Relaxed structures from a DFT study of these cases:
- HfCl4 adsorbed on a full inhibitor layer of acetic acid (bound by AcOH → C2H3O2* + ½ H2; 6.7 per nm²), less one molecule per cell, on bare Cu(111)
- the reaction [C2H3O2]* + HfCl4 → Cl* + [C2H3O2]HfCl3* at a full inhibitor layer of acetic acid (bound by AcOH → C2H3O2* + ½ H2; 6.7 per nm²) on bare Cu(111)
- the reaction [C2H3O2]* + HfCl4 → Cl* + [C2H3O2]HfCl3* at a full inhibitor layer of acetic acid (bound by AcOH → C2H3O2* + ½ H2; 6.7 per nm²), less one molecule per cell, on bare Cu(111)
- HfCl4 adsorbed on a full inhibitor layer of acetic acid (bound by AcOH → C2H3O2* + ½ H2; 6.7 per nm²) on bare Cu(111)
- the reaction HfCl4 → HfCl3* + Cl* at a full inhibitor layer of acetic acid (bound by AcOH → C2H3O2* + ½ H2; 6.7 per nm²) on bare Cu(111)

They can include metastable forms and reference structures, such as a clean host or a free molecule. Learned potentials proposed many of the starting structures, and made any amorphous part.

A slab (C20Cl4Cu108H30HfO20), relaxed in r2SCAN+rVV10 with the first 54 atoms held:
183
Lattice="13.0813 0 0 -6.5407 11.3288 0 0 0 30" pbc="T T F"
Cu 2.907 0 6
Cu 7.267 0 6
Cu 11.628 0 6
Cu 0.727 1.259 6
Cu 5.087 1.259 6
Cu 9.448 1.259 6
Cu -1.454 2.518 6
Cu 2.907 2.518 6
Cu 7.267 2.518 6
Cu 0.727 3.776 6
Cu 5.087 3.776 6
Cu 9.448 3.776 6
Cu -1.454 5.035 6
Cu 2.907 5.035 6
Cu 7.267 5.035 6
Cu -3.634 6.294 6
Cu 0.727 6.294 6
Cu 5.087 6.294 6
Cu -1.454 7.553 6
Cu 2.907 7.553 6
Cu 7.267 7.553 6
Cu -3.634 8.811 6
Cu 0.727 8.811 6
Cu 5.087 8.811 6
Cu -5.814 10.07 6
Cu -1.453 10.07 6
Cu 2.907 10.07 6
Cu 1.454 0 8.056
Cu 5.814 0 8.056
Cu 10.174 0 8.056
Cu -0.727 1.259 8.056
Cu 3.634 1.259 8.056
Cu 7.994 1.259 8.056
Cu 1.454 2.518 8.056
Cu 5.814 2.518 8.056
Cu 10.174 2.518 8.056
Cu -0.727 3.776 8.056
Cu 3.634 3.776 8.056
Cu 7.994 3.776 8.056
Cu -2.907 5.035 8.056
Cu 1.454 5.035 8.056
Cu 5.814 5.035 8.056
Cu -0.727 6.294 8.056
Cu 3.634 6.294 8.056
Cu 7.994 6.294 8.056
Cu -2.907 7.553 8.056
Cu 1.454 7.553 8.056
Cu 5.814 7.553 8.056
Cu -5.087 8.811 8.056
Cu -0.727 8.811 8.056
Cu 3.634 8.811 8.056
Cu -2.907 10.07 8.056
Cu 1.454 10.07 8.056
Cu 5.814 10.07 8.056
Cu 2.157 1.246 10.136
Cu 6.511 1.243 10.088
Cu 10.907 1.243 10.095
Cu -0.012 2.489 10.145
Cu 8.72 2.499 10.064
Cu 2.148 3.741 10.096
Cu 6.54 3.749 10.107
Cu -2.177 3.769 10.094
Cu -0.021 5.041 10.119
Cu 4.357 4.998 10.107
Cu 8.71 5.041 10.058
Cu 2.173 6.233 10.086
Cu -2.179 6.308 10.08
Cu 6.529 6.268 10.136
Cu 0.008 7.547 10.114
Cu 4.364 7.52 10.095
Cu 8.699 7.559 10.097
Cu 2.185 8.78 10.071
Cu 6.539 8.791 10.146
Cu -0.022 10.041 10.097
Cu 4.37 10.059 10.099
Cu -2.217 11.313 10.119
Cu 2.168 11.308 10.081
Cu 4.344 2.501 10.152
Cu -2.201 8.806 10.16
Cu -4.396 10.052 10.173
Cu 6.531 11.307 10.192
Cu 9.433 3.784 12.028
Cu -3.616 6.315 12.041
Cu 2.903 7.469 12.043
Cu 9.419 1.217 12.085
Cu 7.289 2.415 12.102
Cu 11.555 2.531 12.137
Cu 0.629 3.805 12.117
Cu 2.923 4.939 12.111
Cu 7.298 4.987 12.134
Cu -1.518 5.072 12.123
Cu 5.069 6.228 12.15
Cu 5.015 8.766 12.096
Cu 0.755 8.857 12.127
Cu 2.881 10.048 12.077
Cu 0.737 11.303 12.076
Cu 11.55 0.008 12.19
Cu 0.695 1.261 12.229
Cu 5.07 1.256 12.161
Cu 2.882 2.503 12.167
Cu 5.167 3.715 12.17
Cu 0.748 6.295 12.155
Cu 7.255 7.485 12.167
Cu -1.394 7.582 12.16
Cu -3.643 8.787 12.197
Cu -1.453 10.072 12.161
Cu -3.666 11.316 12.156
Cu 7.179 10.021 12.276
O 5.646 0.098 13.825
O 8.451 4.372 13.766
O 2.026 6.883 13.817
O 2.814 3.707 13.869
O 7.969 2.202 13.998
O -2.056 5.369 14.026
O 4.784 8.838 14.003
O 1.416 9.021 14.037
O 2.837 0.082 14.091
O 11.046 0.311 14.094
O 11.278 2.536 14.069
O 5.593 3.919 14.089
O 0.645 4.195 14.066
O 4.825 6.023 14.077
O 7.533 7.119 14.094
O -0.883 7.266 14.067
O -3.669 8.337 14.111
O 0.936 1.262 14.199
O 6.78 9.833 14.235
C 8.329 3.309 14.475
C 1.843 7.941 14.52
C 1.763 3.942 14.568
C -1.42 6.271 14.636
C 1.879 0.61 14.729
C 11.21 1.429 14.67
C 5.248 4.991 14.666
C 8.512 7.657 14.681
C 5.716 9.336 14.698
H -2.19 9.515 15.077
C -1.03 11.277 15.08
H -0.473 9.274 15.341
C -1.317 9.916 15.595
O 5.624 0.929 15.889
C 8.672 3.433 15.915
H 9.651 3.908 15.983
C 2.159 7.841 15.974
C 1.917 3.94 16.053
C -1.246 6.136 16.12
H 3.089 7.284 16.088
C 1.924 0.434 16.215
C 11.327 1.423 16.163
C 5.386 5.07 16.158
C 8.627 7.448 16.164
C 5.504 9.294 16.184
H -0.327 5.568 16.279
H 8.788 6.385 16.348
H 12.146 0.761 16.436
H 8.68 2.466 16.405
H 2.764 3.331 16.36
H 7.945 4.083 16.403
H 2.109 4.968 16.374
H 6.252 5.699 16.377
H 2.225 8.823 16.429
H 4.569 9.805 16.417
H -4.659 10.693 16.426
H 11.51 2.424 16.547
H 1 3.596 16.529
H 1.36 7.28 16.464
H 5.389 8.252 16.488
H 2.874 0.808 16.598
H 10.418 1.01 16.603
H 5.516 4.089 16.606
H -2.063 5.572 16.563
H 4.514 5.556 16.593
H -1.146 7.109 16.599
H 7.692 7.724 16.649
H -3.633 8.022 16.586
H 1.111 0.949 16.717
H 6.325 9.754 16.729
H -1.482 9.907 16.672
Cl 1.628 11.176 17.079
Hf 6.192 0.964 17.907
Cl 4.201 2.252 18.27
Cl 7.488 2.57 19.027
Cl -0.98 10.552 19.321

A slab (C20Cl4Cu108H30HfO20), relaxed in r2SCAN+rVV10 with the first 54 atoms held:
183
Lattice="13.0813 0 0 -6.5407 11.3288 0 0 0 30" pbc="T T F"
Cu 2.907 0 6
Cu 7.267 0 6
Cu 11.628 0 6
Cu 0.727 1.259 6
Cu 5.087 1.259 6
Cu 9.448 1.259 6
Cu -1.454 2.518 6
Cu 2.907 2.518 6
Cu 7.267 2.518 6
Cu 0.727 3.776 6
Cu 5.087 3.776 6
Cu 9.448 3.776 6
Cu -1.454 5.035 6
Cu 2.907 5.035 6
Cu 7.267 5.035 6
Cu -3.634 6.294 6
Cu 0.727 6.294 6
Cu 5.087 6.294 6
Cu -1.454 7.553 6
Cu 2.907 7.553 6
Cu 7.267 7.553 6
Cu -3.634 8.811 6
Cu 0.727 8.811 6
Cu 5.087 8.811 6
Cu -5.814 10.07 6
Cu -1.453 10.07 6
Cu 2.907 10.07 6
Cu 1.454 0 8.056
Cu 5.814 0 8.056
Cu 10.174 0 8.056
Cu -0.727 1.259 8.056
Cu 3.634 1.259 8.056
Cu 7.994 1.259 8.056
Cu 1.454 2.518 8.056
Cu 5.814 2.518 8.056
Cu 10.174 2.518 8.056
Cu -0.727 3.776 8.056
Cu 3.634 3.776 8.056
Cu 7.994 3.776 8.056
Cu -2.907 5.035 8.056
Cu 1.454 5.035 8.056
Cu 5.814 5.035 8.056
Cu -0.727 6.294 8.056
Cu 3.634 6.294 8.056
Cu 7.994 6.294 8.056
Cu -2.907 7.553 8.056
Cu 1.454 7.553 8.056
Cu 5.814 7.553 8.056
Cu -5.087 8.811 8.056
Cu -0.727 8.811 8.056
Cu 3.634 8.811 8.056
Cu -2.907 10.07 8.056
Cu 1.454 10.07 8.056
Cu 5.814 10.07 8.056
Cu 4.328 0.006 10.1
Cu 2.157 1.248 10.138
Cu 6.505 1.244 10.074
Cu 10.901 1.244 10.129
Cu 4.344 2.498 10.144
Cu 8.731 2.502 10.076
Cu 2.15 3.742 10.085
Cu 6.546 3.744 10.078
Cu 10.894 3.765 10.129
Cu -0.031 5.019 10.117
Cu 4.362 5.016 10.09
Cu 8.7 5.02 10.092
Cu 2.161 6.25 10.101
Cu -2.199 6.284 10.099
Cu 6.532 6.282 10.105
Cu 0.012 7.544 10.082
Cu 4.358 7.533 10.111
Cu 8.707 7.56 10.082
Cu -2.206 8.786 10.09
Cu 2.199 8.781 10.083
Cu 6.532 8.803 10.127
Cu 0.003 10.037 10.05
Cu 4.36 10.071 10.133
Cu 2.195 11.312 10.083
Cu -0.007 2.494 10.15
Cu -4.385 10.053 10.158
Cu 6.533 11.314 10.193
Cu -1.425 10.065 12.026
Cu 0.688 11.294 12.015
Cu 9.417 1.229 12.126
Cu 7.279 2.423 12.066
Cu 11.604 2.526 12.142
Cu 5.141 3.717 12.104
Cu 0.673 3.813 12.143
Cu 9.409 3.787 12.117
Cu 2.931 4.976 12.071
Cu 7.237 4.969 12.113
Cu 0.701 6.299 12.128
Cu 5.079 6.288 12.141
Cu 9.406 6.293 12.069
Cu 2.878 7.452 12.093
Cu 7.271 7.536 12.112
Cu -1.418 7.587 12.091
Cu 5.048 8.796 12.117
Cu 0.746 8.852 12.104
Cu 2.882 10.046 12.134
Cu -3.615 11.312 12.143
Cu 11.579 0.012 12.235
Cu 5.104 1.206 12.231
Cu 0.745 1.258 12.24
Cu 2.906 2.517 12.154
Cu -1.541 5.063 12.163
Cu -3.567 8.805 12.179
Cu 7.244 10.022 12.237
O 8.318 1.724 13.82
O 3.049 3.799 13.839
O 6.22 4.205 13.819
O 8.196 6.766 13.803
O -0.353 7.175 13.833
O 1.877 9.431 13.852
O 4.967 8.864 14.045
O 11.559 2.505 14.063
O 9.047 3.824 14.066
O 0.875 4.25 14.078
O -1.735 5.446 14.122
O 5.131 6.128 14.117
O 2.561 7.312 14.051
O -3.356 8.358 14.149
O -3.66 11.294 14.072
O 11.329 0.282 14.19
O 1.065 1.261 14.202
O 5.292 1.434 14.215
O 7.067 9.623 14.18
H -1.593 10.123 14.416
C 8.608 2.758 14.542
C 2.017 4.074 14.559
C 5.67 5.098 14.568
C -0.977 6.326 14.577
C -4.125 7.467 14.571
C 2.262 8.417 14.554
C 1.97 0.548 14.723
C 11.459 1.429 14.709
C 5.987 9.211 14.695
H 0.119 10.423 14.829
C -0.918 10.575 15.147
C 5.367 0.714 15.219
C 8.354 2.637 16.002
C 2.232 4.232 16.023
C 5.698 4.866 16.044
C 8.918 7.119 16.024
C 2.309 8.606 16.029
H 7.273 2.686 16.139
H 9.36 6.125 16.134
C -0.759 6.451 16.05
H -1.059 10.092 16.112
C 1.981 0.379 16.212
C 11.509 1.537 16.206
H 2.627 5.239 16.188
H 0.313 6.417 16.247
C 5.895 9.117 16.19
H 5.31 3.869 16.259
H 2.857 9.52 16.253
O 5.24 1.256 16.395
H 8.666 1.664 16.375
H 2.976 3.528 16.387
H 6.73 4.895 16.394
H 7.882 7.049 16.353
H -1.118 7.426 16.387
H 1.298 8.762 16.411
H -0.533 1.405 16.51
H 11.194 2.529 16.522
H 2.768 7.752 16.521
H 5.384 8.195 16.466
H 5.285 9.951 16.544
H -3.773 11.023 16.519
H -5.523 11.314 16.53
H 8.822 3.443 16.561
H 1.299 4.118 16.57
H 5.112 5.616 16.568
H -1.264 5.655 16.592
H -3.621 7.843 16.626
H 10.902 0.771 16.686
H 2.128 1.339 16.709
H 6.873 9.172 16.659
Cl 0.959 11.086 17.961
Hf 5.529 1.109 18.387
Cl 3.588 2.503 18.716
Cl 6.895 2.758 19.379
Cl -2.06 10.609 19.429

A slab (C20Cu108H30O20), relaxed in r2SCAN+rVV10 with the first 54 atoms held:
178
Lattice="13.0813 0 0 -6.5407 11.3288 0 0 0 25" pbc="T T F"
Cu 2.907 0 6
Cu 7.267 0 6
Cu 11.628 0 6
Cu 0.727 1.259 6
Cu 5.087 1.259 6
Cu 9.448 1.259 6
Cu -1.454 2.518 6
Cu 2.907 2.518 6
Cu 7.267 2.518 6
Cu 0.727 3.776 6
Cu 5.087 3.776 6
Cu 9.448 3.776 6
Cu -1.454 5.035 6
Cu 2.907 5.035 6
Cu 7.267 5.035 6
Cu -3.634 6.294 6
Cu 0.727 6.294 6
Cu 5.087 6.294 6
Cu -1.454 7.553 6
Cu 2.907 7.553 6
Cu 7.267 7.553 6
Cu -3.634 8.811 6
Cu 0.727 8.811 6
Cu 5.087 8.811 6
Cu -5.814 10.07 6
Cu -1.453 10.07 6
Cu 2.907 10.07 6
Cu 1.454 0 8.056
Cu 5.814 0 8.056
Cu 10.174 0 8.056
Cu -0.727 1.259 8.056
Cu 3.634 1.259 8.056
Cu 7.994 1.259 8.056
Cu 1.454 2.518 8.056
Cu 5.814 2.518 8.056
Cu 10.174 2.518 8.056
Cu -0.727 3.776 8.056
Cu 3.634 3.776 8.056
Cu 7.994 3.776 8.056
Cu -2.907 5.035 8.056
Cu 1.454 5.035 8.056
Cu 5.814 5.035 8.056
Cu -0.727 6.294 8.056
Cu 3.634 6.294 8.056
Cu 7.994 6.294 8.056
Cu -2.907 7.553 8.056
Cu 1.454 7.553 8.056
Cu 5.814 7.553 8.056
Cu -5.087 8.811 8.056
Cu -0.727 8.811 8.056
Cu 3.634 8.811 8.056
Cu -2.907 10.07 8.056
Cu 1.454 10.07 8.056
Cu 5.814 10.07 8.056
Cu 4.328 0.002 10.093
Cu 2.16 1.245 10.14
Cu 6.512 1.243 10.068
Cu 10.903 1.242 10.132
Cu 4.342 2.506 10.128
Cu 8.729 2.507 10.088
Cu 2.147 3.745 10.091
Cu 6.539 3.739 10.08
Cu 10.889 3.762 10.141
Cu -0.028 5.012 10.127
Cu 4.365 5.017 10.097
Cu 8.705 5.012 10.1
Cu -2.197 6.282 10.103
Cu 2.165 6.259 10.108
Cu 6.53 6.287 10.104
Cu 0.008 7.544 10.082
Cu 4.355 7.535 10.124
Cu 8.706 7.556 10.087
Cu -2.206 8.783 10.094
Cu 2.199 8.779 10.087
Cu 6.532 8.802 10.135
Cu 0.001 10.04 10.055
Cu 4.362 10.072 10.139
Cu 2.192 11.312 10.083
Cu -0.001 2.495 10.16
Cu -4.386 10.05 10.158
Cu 6.535 11.314 10.2
Cu -1.429 10.057 12.037
Cu 0.684 11.292 12.025
Cu 9.421 1.227 12.117
Cu 7.274 2.423 12.079
Cu 2.903 2.515 12.146
Cu 11.611 2.521 12.14
Cu 5.135 3.72 12.123
Cu 2.92 4.992 12.069
Cu 7.241 4.972 12.088
Cu 0.701 6.301 12.12
Cu 9.405 6.279 12.075
Cu 2.871 7.465 12.129
Cu 7.277 7.526 12.126
Cu -1.42 7.579 12.101
Cu 5.049 8.8 12.127
Cu 0.738 8.85 12.099
Cu 2.883 10.049 12.128
Cu -3.615 11.296 12.141
Cu 5.097 1.195 12.161
Cu 0.675 3.819 12.182
Cu 9.407 3.776 12.17
Cu -1.541 5.058 12.172
Cu 5.073 6.295 12.152
Cu -3.568 8.793 12.18
Cu 7.248 10.018 12.243
Cu 11.584 0.012 12.252
Cu 0.757 1.253 12.251
O 8.339 1.636 13.82
O 3.091 3.866 13.796
O 6.321 4.277 13.788
O 8.196 6.784 13.842
O -0.339 7.159 13.843
O 1.866 9.501 13.846
O 5.199 1.679 13.992
O 11.625 2.517 14.06
O -1.709 5.421 14.142
O 5.146 6.139 14.137
O 2.561 7.392 14.112
O -3.324 8.357 14.148
O 4.972 8.883 14.057
O -3.63 11.249 14.072
O 11.376 0.297 14.227
O 1.129 1.264 14.213
O 9.07 3.722 14.156
O 0.916 4.219 14.152
O 7.081 9.62 14.195
C 8.618 2.642 14.58
C 2.082 4.066 14.571
C 5.758 5.138 14.56
C -0.94 6.298 14.585
C -4.09 7.469 14.582
C 2.235 8.504 14.572
H -1.339 10.375 14.552
C 2.026 0.533 14.725
C 11.534 1.45 14.719
C 6 9.21 14.703
H 0.28 11.014 14.886
C 5.247 1.109 15.155
C -0.762 11.026 15.218
C 8.35 2.441 16.039
C 2.383 4.144 16.033
C 5.862 4.881 16.026
C -4.079 7.109 16.036
H 9.437 6.109 16.119
C -0.672 6.395 16.055
C 2.235 8.743 16.05
C 2.042 0.376 16.22
C 11.641 1.593 16.213
O 4.921 1.703 16.187
H 7.27 2.4 16.192
H 5.451 3.887 16.231
H 2.804 5.136 16.224
H 0.407 6.338 16.207
C 5.91 9.088 16.199
H -0.829 10.642 16.236
H 3.145 3.406 16.288
H 6.917 4.864 16.302
H 2.817 9.642 16.253
H 8.753 1.477 16.352
H 7.98 7.052 16.405
H -1.006 7.369 16.418
H 1.211 8.936 16.377
H -0.377 1.59 16.459
H 11.228 2.551 16.524
H 5.409 8.154 16.453
H -3.667 11.079 16.529
H -5.444 11.256 16.525
H 8.777 3.247 16.632
H 1.477 4.015 16.622
H -1.169 5.594 16.596
H 5.337 5.646 16.594
H -3.5 7.824 16.616
H 2.649 7.892 16.586
H 5.295 9.911 16.569
H 11.152 0.772 16.735
H 2.132 1.35 16.699
H 6.891 9.14 16.665

A slab (C20Cu108H30O20), relaxed in r2SCAN+rVV10 with the first 54 atoms held:
178
Lattice="13.0813 0 0 -6.5407 11.3288 0 0 0 25" pbc="T T F"
Cu 2.907 0 6
Cu 7.267 0 6
Cu 11.628 0 6
Cu 0.727 1.259 6
Cu 5.087 1.259 6
Cu 9.448 1.259 6
Cu -1.454 2.518 6
Cu 2.907 2.518 6
Cu 7.267 2.518 6
Cu 0.727 3.776 6
Cu 5.087 3.776 6
Cu 9.448 3.776 6
Cu -1.454 5.035 6
Cu 2.907 5.035 6
Cu 7.267 5.035 6
Cu -3.634 6.294 6
Cu 0.727 6.294 6
Cu 5.087 6.294 6
Cu -1.454 7.553 6
Cu 2.907 7.553 6
Cu 7.267 7.553 6
Cu -3.634 8.811 6
Cu 0.727 8.811 6
Cu 5.087 8.811 6
Cu -5.814 10.07 6
Cu -1.453 10.07 6
Cu 2.907 10.07 6
Cu 1.454 0 8.056
Cu 5.814 0 8.056
Cu 10.174 0 8.056
Cu -0.727 1.259 8.056
Cu 3.634 1.259 8.056
Cu 7.994 1.259 8.056
Cu 1.454 2.518 8.056
Cu 5.814 2.518 8.056
Cu 10.174 2.518 8.056
Cu -0.727 3.776 8.056
Cu 3.634 3.776 8.056
Cu 7.994 3.776 8.056
Cu -2.907 5.035 8.056
Cu 1.454 5.035 8.056
Cu 5.814 5.035 8.056
Cu -0.727 6.294 8.056
Cu 3.634 6.294 8.056
Cu 7.994 6.294 8.056
Cu -2.907 7.553 8.056
Cu 1.454 7.553 8.056
Cu 5.814 7.553 8.056
Cu -5.087 8.811 8.056
Cu -0.727 8.811 8.056
Cu 3.634 8.811 8.056
Cu -2.907 10.07 8.056
Cu 1.454 10.07 8.056
Cu 5.814 10.07 8.056
Cu 6.515 1.242 10.069
Cu 10.904 1.242 10.133
Cu 4.342 2.49 10.141
Cu 8.734 2.504 10.079
Cu 2.159 3.735 10.086
Cu 6.542 3.745 10.078
Cu 10.896 3.756 10.143
Cu -0.019 5.002 10.122
Cu 4.361 5.014 10.076
Cu 8.692 5.009 10.088
Cu -2.184 6.273 10.071
Cu 2.159 6.288 10.091
Cu 6.519 6.284 10.124
Cu -0.006 7.537 10.054
Cu 4.349 7.539 10.137
Cu 8.694 7.561 10.084
Cu -2.207 8.806 10.13
Cu 2.197 8.8 10.083
Cu -0.024 10.049 10.055
Cu -2.203 11.314 10.126
Cu 2.196 11.312 10.091
Cu 2.167 1.246 10.157
Cu -0.001 2.489 10.167
Cu 6.533 8.796 10.151
Cu -4.383 10.05 10.166
Cu 4.362 10.061 10.151
Cu 6.54 11.311 10.187
Cu 2.896 5.03 12.017
Cu 9.438 6.267 12.008
Cu 0.723 8.812 12.023
Cu 0.709 11.281 12.018
Cu 9.425 1.253 12.124
Cu 7.279 2.437 12.06
Cu 5.118 3.745 12.092
Cu 9.407 3.8 12.145
Cu 7.243 4.98 12.128
Cu 0.708 6.295 12.106
Cu -1.442 7.536 12.068
Cu -1.427 10.04 12.144
Cu 11.587 0 12.207
Cu 0.755 1.246 12.246
Cu 5.111 1.241 12.176
Cu 11.62 2.522 12.174
Cu 2.937 2.552 12.195
Cu 0.725 3.794 12.165
Cu -1.515 5.026 12.172
Cu 5.016 6.269 12.16
Cu 2.846 7.521 12.156
Cu 7.267 7.473 12.162
Cu -3.617 8.748 12.2
Cu 5.061 8.779 12.156
Cu 7.253 10.013 12.237
Cu 2.857 10.055 12.162
Cu -3.62 11.293 12.15
O 6.166 4.165 13.838
O -0.32 7.14 13.762
O 8.409 1.708 13.854
O 1.109 4.285 14.05
O 7.725 6.933 14.047
O -0.888 10.195 14.029
O 2.929 0.003 14.081
O 5.506 1.11 14.115
O 11.563 2.456 14.117
O 3.103 3.252 14.098
O 9.034 3.841 14.118
O 4.873 5.963 14.132
O 2.51 7.625 14.096
O -3.44 8.105 14.095
O 5.13 8.754 14.088
O 2.341 9.867 14.059
O 11.378 0.223 14.151
O 1.064 1.24 14.211
O -1.621 5.368 14.153
O 7.129 9.758 14.198
C -0.903 6.305 14.549
C 8.634 2.748 14.569
C 2.157 3.897 14.637
C 5.556 5.02 14.575
C 8.765 7.372 14.627
C -0.888 11.304 14.641
C 2.05 0.641 14.718
C 11.497 1.348 14.708
C 2.417 8.751 14.651
C 6.114 9.222 14.716
C 8.351 2.601 16.033
H 9.412 5.922 15.996
C -0.67 6.523 16.011
C 8.979 6.925 16.047
H 7.267 2.556 16.146
C 2.294 4.286 16.083
C 5.698 4.849 16.058
H 2.613 5.333 16.104
C -0.639 11.237 16.124
C 2.251 0.702 16.208
C 11.565 1.354 16.212
H 0.405 6.478 16.19
C 2.346 8.78 16.155
C 6.055 9.107 16.215
H 5.383 3.842 16.333
H 6.752 4.951 16.315
H -1.007 7.527 16.273
H 0.427 11.053 16.271
H 3.235 1.133 16.397
H 8.753 1.658 16.396
H 1.296 8.726 16.449
H 12.527 0.929 16.499
H 5.781 8.085 16.482
H 2.76 9.714 16.532
H 10.787 0.712 16.626
H 5.631 0.84 16.614
H 11.481 2.365 16.603
H 8.75 3.438 16.602
H 3.036 3.677 16.59
H 1.327 4.211 16.58
H 5.108 5.59 16.592
H -1.185 5.775 16.609
H 8.029 6.865 16.574
H -3.416 7.587 16.568
H 2.874 7.926 16.577
H 5.266 9.767 16.58
H -1.193 10.402 16.554
H -4.286 11.015 16.607
H 1.489 1.301 16.7
H 7.001 9.384 16.674

A slab (C20Cl4Cu108H30HfO20), relaxed in r2SCAN+rVV10 with the first 54 atoms held:
183
Lattice="13.0813 0 0 -6.5407 11.3288 0 0 0 30" pbc="T T F"
Cu 2.907 0 6
Cu 7.267 0 6
Cu 11.628 0 6
Cu 0.727 1.259 6
Cu 5.087 1.259 6
Cu 9.448 1.259 6
Cu -1.454 2.518 6
Cu 2.907 2.518 6
Cu 7.267 2.518 6
Cu 0.727 3.776 6
Cu 5.087 3.776 6
Cu 9.448 3.776 6
Cu -1.454 5.035 6
Cu 2.907 5.035 6
Cu 7.267 5.035 6
Cu -3.634 6.294 6
Cu 0.727 6.294 6
Cu 5.087 6.294 6
Cu -1.454 7.553 6
Cu 2.907 7.553 6
Cu 7.267 7.553 6
Cu -3.634 8.811 6
Cu 0.727 8.811 6
Cu 5.087 8.811 6
Cu -5.814 10.07 6
Cu -1.453 10.07 6
Cu 2.907 10.07 6
Cu 1.454 0 8.056
Cu 5.814 0 8.056
Cu 10.174 0 8.056
Cu -0.727 1.259 8.056
Cu 3.634 1.259 8.056
Cu 7.994 1.259 8.056
Cu 1.454 2.518 8.056
Cu 5.814 2.518 8.056
Cu 10.174 2.518 8.056
Cu -0.727 3.776 8.056
Cu 3.634 3.776 8.056
Cu 7.994 3.776 8.056
Cu -2.907 5.035 8.056
Cu 1.454 5.035 8.056
Cu 5.814 5.035 8.056
Cu -0.727 6.294 8.056
Cu 3.634 6.294 8.056
Cu 7.994 6.294 8.056
Cu -2.907 7.553 8.056
Cu 1.454 7.553 8.056
Cu 5.814 7.553 8.056
Cu -5.087 8.811 8.056
Cu -0.727 8.811 8.056
Cu 3.634 8.811 8.056
Cu -2.907 10.07 8.056
Cu 1.454 10.07 8.056
Cu 5.814 10.07 8.056
Cu 6.536 1.225 10.133
Cu 10.909 1.245 10.101
Cu 2.17 1.26 10.142
Cu -0.009 2.49 10.136
Cu 8.718 2.506 10.096
Cu 2.162 3.747 10.096
Cu 6.543 3.733 10.112
Cu 10.884 3.772 10.114
Cu -0.014 5.021 10.101
Cu 4.366 4.999 10.093
Cu 8.698 5.019 10.072
Cu -2.191 6.291 10.074
Cu 2.181 6.259 10.065
Cu 6.524 6.277 10.109
Cu -0.016 7.538 10.094
Cu 4.361 7.539 10.09
Cu 8.696 7.563 10.076
Cu 2.176 8.803 10.079
Cu 6.541 8.8 10.141
Cu -0.015 10.045 10.128
Cu 4.364 10.079 10.112
Cu -2.213 11.309 10.12
Cu 2.171 11.318 10.084
Cu 4.354 2.495 10.165
Cu -2.201 8.805 10.154
Cu -4.392 10.054 10.164
Cu 6.542 11.311 10.187
Cu 9.413 6.292 12.013
Cu 9.45 1.261 12.076
Cu 11.57 2.562 12.126
Cu 0.681 3.787 12.117
Cu 9.404 3.816 12.134
Cu -1.496 5.042 12.117
Cu 2.927 4.997 12.072
Cu 7.258 5 12.112
Cu 0.739 6.249 12.085
Cu 5.052 6.266 12.117
Cu 2.917 7.525 12.057
Cu 7.24 7.483 12.148
Cu 0.707 8.756 12.145
Cu 5.04 8.801 12.09
Cu 2.91 10.04 12.093
Cu 0.751 11.248 12.148
Cu -3.678 11.32 12.14
Cu 11.592 0.049 12.207
Cu 5.083 1.243 12.16
Cu 0.723 1.278 12.213
Cu 7.307 2.424 12.165
Cu 2.918 2.551 12.202
Cu 5.167 3.733 12.177
Cu -1.464 7.551 12.151
Cu -3.665 8.777 12.179
Cu -1.464 10.011 12.186
Cu 7.195 10.021 12.281
O -1.515 6.282 13.768
O 2.03 10.854 13.761
O -1.189 11.302 13.765
Cl 1.685 7.279 13.931
O 2.903 3.521 14.024
O 0.761 4.158 14.049
O 8.9 4.22 14.032
O 4.697 6.118 14.045
O 4.772 8.924 13.993
O 7.836 2.253 14.109
O 11.388 2.655 14.067
O 5.765 4.156 14.059
O 7.562 7.006 14.059
O -3.671 8.279 14.064
O -3.823 11.298 14.069
O 11.405 0.425 14.15
O 0.937 1.296 14.189
O 6.844 9.737 14.248
C 1.851 3.925 14.625
C 5.219 5.144 14.642
C 8.524 7.593 14.643
C 1.82 0.57 14.719
C 11.487 1.561 14.689
C 8.325 3.281 14.658
C 5.767 9.258 14.699
C 5.018 0.059 14.995
C -1.341 6.489 15.013
C 1.772 10.473 14.957
H 4.233 2.031 15.062
O 0.748 9.8 15.203
H 5.929 1.888 15.421
O -1.058 7.638 15.433
H -1.086 4.455 15.507
C 4.96 1.416 15.597
O -1.726 10.363 15.705
H 3.713 10.808 15.652
H -2.595 5.16 16.038
C -1.522 5.348 15.953
C 2.704 10.877 16.038
C 1.934 4.195 16.097
C 5.223 5.172 16.143
C 8.628 7.495 16.132
C 1.842 0.427 16.214
C 11.725 1.657 16.172
C 8.255 3.396 16.154
H 2.019 5.277 16.237
C 5.641 8.986 16.171
H 9.04 0.595 16.275
H -0.406 2.169 16.311
H 6.023 7.978 16.334
H 8.078 4.432 16.436
H -3.441 7.242 16.432
H 0.862 0.096 16.549
H 2.795 3.707 16.547
H 6.165 5.621 16.463
H 4.411 5.792 16.515
H 7.922 6.781 16.547
H 4.599 8.988 16.48
H -3.935 11.047 16.524
H 11.762 0.68 16.646
H 10.957 2.263 16.649
H 7.496 2.743 16.579
H 9.222 3.114 16.573
H 1.014 3.889 16.592
H 5.178 4.166 16.555
H -4.642 8.483 16.554
H 2.032 1.398 16.675
H 4.741 1.364 16.661
Hf -0.48 9.111 16.82
H 6.235 9.671 16.772
H -1.109 5.581 16.932
H 2.553 10.284 16.935
Cl 1.359 7.72 17.507
Cl 0.151 11.028 18.134
Cl -2.1 8.374 18.402
